Relaxed structures: amorphous Zr84W16 oxide

A learned potential made each cell by melting and quenching, and DFT then relaxed it at 0 K.

A cell of the glass, with its volume free (O69W5Zr27), relaxed in r2SCAN+rVV10:
101
Lattice="10.9275 0 0 0 10.9275 0 0 0 10.9275" pbc="T T T"
O 9.842 2.441 0.116
O 3.173 4.794 0.055
Zr 4.953 6.059 0.14
O 10.805 9.319 0.297
Zr 10.049 4.564 0.432
O 10.028 6.713 0.372
Zr 7.936 7.702 0.378
O 2.633 9.955 0.523
Zr 10.484 0.502 0.55
Zr 6.457 0.097 0.723
Zr 7.115 3.321 1.012
O 8.548 0.098 1.228
O 1.599 7.006 1.36
O 6.422 6.811 1.488
O 5.699 1.873 1.703
Zr 3.134 8.41 1.698
O 8.492 4.616 1.839
Zr 2.332 5.073 1.831
O 4.836 9.749 1.775
O 0.438 4.249 2.004
Zr 10.864 7.974 2.002
O 4.011 6.311 2.063
O 8.8 8.271 2.212
O 10.666 0.558 2.609
O 5.995 4.318 2.704
O 2.998 3.442 2.76
O 1.455 9.226 2.772
O 8.21 2.349 2.883
O 6.797 10.609 2.862
Zr 8.661 0.446 3.256
Zr 4.747 2.605 3.306
Zr 5.65 6.544 3.394
O 4.087 8.309 3.623
W 5.266 9.826 3.608
O 4.496 0.525 3.835
O 10.55 7.19 3.867
O 6.581 8.358 3.902
Zr 0.777 3.706 4.033
Zr 7.858 4.035 3.954
O 1.806 5.494 4.111
O 7.535 6.071 4.245
Zr 0.861 10.643 4.24
Zr 8.659 7.809 4.276
O 1.225 1.784 4.358
O 9.645 9.902 4.438
O 9.887 4.393 4.479
O 6.169 2.793 4.734
O 4.641 5.462 4.954
O 7.861 0.534 5.291
O 3.455 2.962 5.304
O 0.864 8.912 5.396
Zr 1.305 6.946 5.534
O 5.225 9.676 5.602
O 2.486 0.036 5.658
O 8.184 3.565 5.976
O 0.681 3.518 6.193
O 8.495 8.297 6.241
O 0.093 0.405 6.299
W 3.952 4.424 6.29
Zr 1.924 1.875 6.471
Zr 6.987 2.006 6.451
Zr 9.24 10.364 6.57
Zr 9.848 4.48 6.678
O 10.795 6.262 6.654
O 2.678 5.612 6.833
O 2.633 8.1 6.869
O 5.423 0.853 7.246
O 5.499 4.11 7.158
Zr 1.559 9.829 7.161
W 5.527 9.977 7.34
O 8.591 1.131 7.573
O 8.066 5.66 7.658
O 5.557 7.961 7.7
O 2.95 3.328 7.761
O 7.277 9.852 7.817
O 10.61 9.213 7.877
Zr 7.6 7.603 7.988
O 2.151 0.705 8.203
O 9.903 3.213 8.335
O 7.177 2.78 8.403
O 4.143 9.84 8.549
Zr 3.553 7.738 8.669
Zr 6.647 4.672 8.865
O 4.351 5.824 8.976
Zr 2.305 4.812 9.115
O 1.672 6.782 9.13
O 1.895 9.302 9.216
W 8.809 2.104 9.296
O 8.927 7.99 9.409
O 9.617 0.466 9.608
Zr 0.084 8.133 9.573
O 6.763 6.578 9.844
W 2.751 0.115 10.014
O 0.62 4.476 10.01
O 8.283 4.077 10.181
O 4.368 0.728 10.399
O 7.32 1.656 10.583
O 1.483 1.188 10.72
O 5.779 4.203 10.693
O 3.943 7.799 10.734
O 6.887 9.283 10.822

A cell of the glass, with its volume free (O67W5Zr26), relaxed in r2SCAN+rVV10:
98
Lattice="10.9186 0 0 0 10.9186 0 0 0 10.9186" pbc="T T T"
O 1.55 7.729 0.691
O 7.452 0.528 0.81
O 5.374 3.989 0.846
Zr 8.259 7.455 0.801
O 10.033 3.167 0.916
O 7.882 5.181 1.138
O 10.892 5.353 1.077
Zr 3.373 3.402 1.159
O 1.935 10.226 1.165
W 8.992 1.525 1.333
O 3.668 1.351 1.413
O 9.835 9.097 1.352
O 10.616 0.711 1.544
Zr 6.03 9.904 1.731
O 1.604 2.939 2.013
W 9.578 4.74 2.062
W 2.407 8.337 2.189
O 8.183 2.93 2.316
O 4.075 9.031 2.276
O 7.091 8.342 2.429
Zr 1.802 1.101 2.637
O 9.214 6.65 2.579
Zr 6.346 4.19 2.687
O 2.727 6.679 2.789
O 8.605 0.398 3.032
O 4.151 4.027 3.054
O 5.839 6.097 3.247
Zr 10.002 9.824 3.222
O 5.914 0.097 3.268
O 1.161 8.919 3.335
O 10.402 4.333 3.595
Zr 7.623 6.993 3.925
O 0.308 0.408 4.016
O 6.043 2.743 3.993
O 7.981 4.932 4.092
O 2.931 1.549 4.165
Zr 3.948 5.813 4.193
Zr 7.056 1.086 4.539
O 8.863 8.684 4.453
O 8.841 2.086 5.129
Zr 4.109 2.855 5.083
O 2.558 4.69 5.056
O 4.146 7.49 5.285
Zr 9.385 4.041 5.416
O 5.156 4.778 5.629
O 0.285 3.088 5.732
Zr 10.621 1.179 5.806
O 7.346 7.131 5.946
O 4.516 10.036 5.894
O 7.166 10.592 5.985
O 5.453 1.631 6.106
O 9.943 10.206 6.347
Zr 8.293 8.951 6.501
O 10.38 5.313 6.708
W 3.891 8.604 6.711
O 2.097 8.759 6.742
O 3.008 2.919 6.842
Zr 1.525 4.542 6.79
O 1.227 0.5 7.011
O 7.857 3.732 7.091
Zr 6.143 5.657 7.148
Zr 5.63 0.229 7.501
O 9.823 7.994 7.492
O 9.644 1.692 7.728
O 2.524 6.036 7.726
O 5.192 7.419 7.65
Zr 0.462 9.579 7.758
Zr 2.25 1.731 8.269
O 7.082 9.44 8.293
O 4.339 9.564 8.318
O 1.047 3.328 8.446
O 7.204 1.102 8.522
W 8.447 2.773 8.546
O 7.68 5.883 8.594
Zr 9.693 6.262 8.564
O 5.191 4.878 8.694
O 4.133 1.102 8.835
O 1.049 8.191 9.194
O 9.6 3.979 9.274
O 9.979 10.017 9.368
O 0.469 5.605 9.466
O 1.638 10.666 9.474
Zr 2.31 6.56 9.632
Zr 5.593 8.374 9.645
Zr 8.115 10.65 9.775
O 7.22 3.149 9.889
Zr 6.384 4.906 10.238
O 3.924 7.528 10.237
O 9.166 1.475 10.345
O 9.531 7.377 10.262
O 2.229 2.219 10.388
Zr 0.643 3.819 10.425
Zr 3.3 0.275 10.634
O 6.467 6.865 10.78
Zr 0.402 9.325 10.791
O 4.979 10.078 10.826
O 2.492 4.801 10.851
O 7.289 9.143 10.879

A cell of the glass, with its volume free (O69W5Zr27), relaxed in r2SCAN+rVV10:
101
Lattice="10.7909 0 0 0 10.7909 0 0 0 10.7909" pbc="T T T"
O 6.606 1.777 0.082
O 6.357 8.398 0.428
O 5.942 5.707 0.684
O 3.601 7.228 0.667
Zr 5.971 3.55 0.833
O 8.441 9.677 0.995
O 10.114 5.833 1.066
Zr 7.923 6.126 1.165
O 0.717 0.215 1.345
O 8.962 1.802 1.376
O 1.748 4.363 1.386
O 2.779 1.635 1.599
O 3.096 9.509 1.618
W 6.862 9.012 2.134
O 7.791 4.361 2.225
Zr 9.763 10.765 2.2
O 1.571 6.722 2.261
O 4.641 3.649 2.426
O 6.044 10.623 2.353
W 0.274 5.426 2.536
O 7.98 7.52 2.54
O 10.366 3.659 2.579
Zr 3.521 7.624 2.696
Zr 2.643 3.153 2.825
O 5.471 8.12 2.942
W 8.69 2.908 3.026
Zr 2.238 10.703 3.068
O 6.874 2.3 3.164
O 8.019 9.869 3.617
O 9.612 1.401 3.751
O 9.973 6.028 3.779
O 0.277 10.104 3.795
O 1.542 1.757 3.866
O 3.783 5.869 3.971
O 2.589 8.799 4.004
O 1.457 4.571 4.061
O 4.173 0.688 4.237
Zr 6.281 0.566 4.317
Zr 5.454 3.882 4.319
O 6.463 5.487 4.573
O 8.67 3.586 4.746
O 3.464 3.276 4.819
Zr 0.227 1.126 5.374
W 2.652 5.217 5.355
O 1.84 6.761 5.541
O 10.058 7.892 5.506
Zr 1.108 8.788 5.535
O 7.97 0.763 5.626
O 6.004 2.37 5.565
Zr 8.463 9.309 5.641
O 6.17 9.739 5.624
O 1.991 10.706 5.62
Zr 9.211 5.888 5.736
O 7.618 7.442 5.786
Zr 3.4 1.397 6.043
O 4.466 4.996 6.258
O 10.574 4.653 6.416
Zr 6.083 6.301 6.398
O 10.332 10.226 6.431
Zr 7.958 2.538 6.596
O 1.538 2.112 6.695
O 4.816 7.893 6.707
O 7.621 4.816 6.797
O 9.908 1.875 7.058
O 2.269 4.582 7.088
O 4.492 10.734 7.313
W 5.696 9.343 7.44
O 1.387 8.417 7.481
O 7.671 9.589 7.509
O 4.279 2.354 7.669
O 9.302 6.521 7.754
Zr 0.491 3.55 7.99
Zr 3.96 4.213 8.327
O 7.086 2.215 8.362
Zr 10.422 0.089 8.473
O 5.82 5.424 8.531
O 9.243 3.741 8.635
Zr 0.17 7.379 8.58
O 6.506 7.824 8.575
Zr 8 5.325 8.806
O 9.828 8.981 9.053
O 0.678 5.454 9.241
O 4.163 8.625 9.189
O 6.134 10.278 9.202
Zr 5.286 1.34 9.251
O 2.199 3.188 9.335
O 8.704 0.323 9.493
O 3.431 5.83 9.451
O 1.357 10.585 9.472
O 10.717 1.94 9.625
Zr 7.863 9.142 9.705
Zr 8.546 2.27 10.035
Zr 5.132 6.947 9.962
O 3.603 0.54 10.131
O 4.746 3.327 10.085
O 8.312 6.912 10.15
O 1.276 7.814 10.312
Zr 2.786 9.305 10.391
Zr 1.847 1.57 10.537
O 7.744 4.181 10.563
Zr 1.943 5.938 10.775

A cell of the glass, with its volume free (O67W5Zr26), relaxed in r2SCAN+rVV10:
98
Lattice="10.868 0 0 0 10.868 0 0 0 10.868" pbc="T T T"
O 10.576 1.624 0.123
O 4.63 6.465 0.051
Zr 9.662 6.501 0.109
O 2.57 8.077 0.27
Zr 3.688 4.612 0.367
O 8.387 10.372 0.448
O 2.135 2.738 0.46
O 1.97 0.221 0.602
Zr 9.248 3.141 0.591
O 5.857 4.504 0.588
Zr 3.736 1.397 0.705
Zr 6.604 6.459 0.913
O 10.279 8.286 0.921
Zr 1.148 9.257 1.064
O 7.326 2.591 1.179
O 8.484 5.01 1.196
O 5.666 8.215 1.526
O 4.576 10.664 1.736
O 4.324 3.069 1.901
O 2.507 5.571 1.852
Zr 0.859 1.636 2
O 10.72 5.907 2.119
O 8.218 7.411 2.058
Zr 8.874 9.39 2.075
O 10.69 10.6 2.215
O 9.989 2.688 2.398
Zr 6.297 3.594 2.634
O 2.698 1.19 2.795
O 6.49 5.62 2.847
W 5.375 9.453 2.754
O 1.605 8.852 2.94
O 1.48 3.412 3.144
W 1.246 5.226 3.073
O 7.073 9.835 3.077
Zr 8.614 5.763 3.327
O 7.947 3.875 3.834
O 4.474 8.341 3.94
O 8.095 1.124 4.051
Zr 3.451 2.537 4.066
O 9.535 9.052 4.102
O 5.481 2.414 4.209
Zr 0.448 9.935 4.163
O 0.338 1.16 4.314
O 3.421 4.554 4.289
O 10.328 4.694 4.256
Zr 9.41 2.547 4.397
O 1.471 6.267 4.544
O 4.972 10.628 4.549
O 8.846 6.705 5.106
Zr 6.683 0.945 5.417
O 2.283 10.194 5.357
W 3.853 9.358 5.52
O 5.639 5.856 5.843
O 2.686 2.075 5.942
Zr 3.339 5.651 5.908
O 7.418 10.031 5.949
Zr 10.627 5.823 5.964
O 3.347 7.689 6.005
Zr 8.828 8.684 6.148
O 10.441 2.798 6.181
O 10.651 10.23 6.197
O 7.874 2.402 6.298
Zr 0.792 1.198 6.463
O 10.796 7.727 6.537
O 1.556 5.383 6.967
O 4.602 9.778 7.069
O 4.114 4.384 7.241
O 7.519 7.195 7.315
O 5.244 1.497 7.393
W 6.258 5.972 7.499
O 9.88 4.879 7.622
Zr 9.024 3.031 7.737
Zr 3.577 2.618 7.848
O 1.606 10.85 7.904
Zr 0.523 9.044 8.047
O 9.321 9.235 8.167
O 10.193 1.321 8.278
O 6.926 4.425 8.297
O 1.552 2.834 8.421
O 4.901 6.763 8.373
O 2.374 8.034 8.466
O 7.206 10.865 8.681
Zr 5.281 10.855 8.807
Zr 0.859 5.108 8.908
O 3.379 1.004 9.443
O 0.056 6.907 9.375
Zr 9.011 10.797 9.49
Zr 1.231 1.123 9.647
O 8.309 2.503 9.635
O 4.353 3.384 9.742
W 3.593 7.603 9.733
O 4.648 9.058 9.737
O 2.6 5.625 9.78
O 0.227 10.031 9.89
Zr 6.368 2.998 10.156
O 7.844 6.824 10.266
O 10.418 4.503 10.381
O 5.611 1.207 10.529

A cell of the glass, with its volume free (O67W5Zr26), relaxed in r2SCAN+rVV10:
98
Lattice="10.7684 0 0 0 10.7684 0 0 0 10.7684" pbc="T T T"
O 5.194 6.486 0.049
Zr 4.861 2.582 0.071
O 5.2 0.416 0.255
O 8.464 1.017 0.305
O 10.576 3.411 0.265
O 3.366 4.269 0.349
O 7.759 7.023 0.574
O 8.847 9.229 0.587
Zr 10.689 10.353 0.594
Zr 3.851 9.798 0.832
Zr 8.658 2.959 0.923
O 6.457 3.444 0.996
Zr 1.771 2.88 1.083
Zr 6.537 5.459 1.393
Zr 3.207 6.126 1.396
O 0.468 1.3 1.74
O 6.278 9.16 1.743
O 3.725 2.097 1.811
O 8.43 4.839 1.781
O 1.56 4.861 1.908
O 3.897 7.997 1.884
W 7.824 8.381 2.023
O 0.78 9.142 1.98
O 4.797 5.347 2.531
O 3.578 10.263 2.739
O 9.622 7.323 2.808
O 8.786 2.159 2.897
O 7.13 6.878 2.96
O 1.806 2.914 3.221
O 8.536 9.634 3.18
O 6.193 1.321 3.263
O 10.341 4.156 3.319
O 2.18 6.68 3.256
Zr 4.265 1.212 3.547
Zr 8.895 5.62 3.633
Zr 0.664 8.073 3.565
Zr 10.688 2.023 3.718
W 1.36 4.822 3.809
Zr 4.029 8.504 3.938
O 7.009 4.335 3.98
O 0.024 0.092 4.355
Zr 7.393 2.352 4.39
Zr 5.098 4.961 4.607
O 0.218 6.082 4.696
O 2.953 4.78 4.787
O 2.262 8.901 4.795
O 4.946 10.05 4.849
O 2.661 0.93 4.927
O 5.13 7.026 4.937
O 4.67 2.874 4.964
Zr 8.933 9.776 5.138
O 0.869 3.546 5.293
O 9.375 2.211 5.392
O 7.546 0.501 5.527
O 8.438 6.215 5.533
O 10.534 8.515 5.47
O 7.361 8.729 5.699
Zr 2.632 2.779 5.861
Zr 1.347 10.446 5.92
O 5.874 5.004 6.494
Zr 5.966 10.268 6.531
Zr 6.819 6.908 6.564
O 7.351 2.703 6.705
Zr 10.286 6.72 6.671
O 9.971 0.048 6.757
O 4.929 1.107 7.143
O 1.554 1.474 7.082
W 8.829 1.513 7.09
O 3.462 3.663 7.429
O 9.87 4.91 7.537
O 5.54 8.474 7.469
Zr 5.529 3.04 7.615
O 1.186 6.979 7.728
O 8.89 7.726 7.699
O 2.002 9.756 7.803
O 7.689 0.28 8.055
O 9.743 2.466 8.227
O 4.073 6.57 8.335
O 6.864 6.519 8.661
Zr 1.835 0.764 8.956
O 1.203 4.158 9.099
Zr 3.106 4.884 9.111
W 5.381 7.514 9.233
Zr 1.809 8.18 9.178
O 6.181 1.933 9.334
O 4.991 4.051 9.31
W 10.1 4.39 9.271
O 0.11 0.734 9.724
Zr 8.815 7.786 9.729
O 6.768 8.899 9.698
O 8.412 3.895 9.842
O 4.039 8.732 9.8
O 10.721 8.672 9.816
O 9.979 6.061 9.927
Zr 7.015 0.205 10.039
O 2.833 2.033 10.142
O 2.353 6.582 10.375
O 2.068 10.078 10.621

A cell of the glass, with its volume free (O67W5Zr26), relaxed in r2SCAN+rVV10:
98
Lattice="10.9067 0 0 0 10.9067 0 0 0 10.9067" pbc="T T T"
O 3.997 0.765 0.285
O 7.057 0.81 0.304
O 1.135 8.841 0.438
O 7.729 4.77 0.501
O 3.617 6.647 0.515
O 0.998 1.049 0.59
Zr 1.689 5.579 0.666
O 6.115 9.335 0.656
Zr 2.439 10.393 0.877
O 9.441 6.369 1.088
W 4.937 8.008 1.088
O 2.912 2.9 1.25
O 0.139 4.307 1.221
O 8.774 2.723 1.298
Zr 10.36 8.301 1.535
W 9.274 4.498 1.62
O 9.706 10.32 1.857
O 1.139 6.935 2.132
O 3.753 9.14 2.092
Zr 7.738 0.199 2.167
O 5.696 7.346 2.54
O 1.397 10.12 2.747
O 2.439 4.814 2.805
O 6.39 1.538 2.965
W 2.609 2.951 2.994
O 7.093 9.514 3.025
O 3.293 1.036 3.124
Zr 10.804 0.556 3.155
O 8.91 4.858 3.307
O 0.953 2.376 3.429
O 9.771 7.867 3.427
O 8.897 1.048 3.735
Zr 1.81 6.392 4.037
O 3.995 3.256 4.145
Zr 2.963 9.672 4.064
Zr 4.969 1.447 4.218
O 4.074 7.893 4.462
Zr 6.184 8.522 4.458
O 0.259 5.481 4.585
O 4.909 10.336 4.679
Zr 9.507 6.54 4.816
O 1.714 8.28 4.983
O 10.712 10.663 4.982
O 7.421 6.943 5.281
O 7.367 9.939 5.545
O 2.377 10.699 5.718
Zr 8.875 0.568 5.779
O 2.646 5.756 5.943
O 6.801 3.986 6.184
O 5.221 6.046 6.285
O 10.452 7.595 6.298
O 4.839 1.522 6.366
O 9.603 2.322 6.515
O 2.389 2.806 6.484
Zr 3.625 7.514 6.501
O 5.386 8.536 6.607
Zr 0.556 9.475 6.561
W 6.907 5.709 6.7
O 8.901 5.423 6.766
Zr 5.885 10.467 6.881
O 7.241 1.175 6.958
O 9.507 10.121 7.171
Zr 2.795 0.996 7.277
Zr 2.489 4.433 7.488
O 2.328 8.738 7.51
Zr 6.104 2.689 7.634
O 0.509 4.852 7.704
O 0.829 0.432 7.767
Zr 9.676 3.637 7.931
Zr 10.412 6.655 8.174
O 4.429 3.889 8.276
O 4.326 10.773 8.26
O 6.598 5.666 8.512
O 3.5 6.643 8.47
O 8.495 7.548 8.473
O 0.086 8.608 8.626
O 6.89 10.025 8.726
O 7.815 3.104 8.873
Zr 8.864 9.486 8.973
O 2.359 2.05 9.067
O 10.736 2.613 9.335
O 5.606 1.824 9.444
O 9.398 5.344 9.393
Zr 2.078 8.32 9.504
W 0.593 0.977 9.661
O 1.931 10.461 9.735
Zr 4.682 5.598 9.772
O 9.948 0.109 9.855
O 1.001 6.566 9.946
O 2.831 4.548 10.119
Zr 5.412 10.646 10.089
Zr 3.809 2.648 10.307
Zr 8.095 6.6 10.333
O 3.871 9.059 10.462
O 6.01 6.934 10.684
Zr 7.152 2.815 10.754
O 8.934 8.464 10.838
O 5.388 3.923 10.864
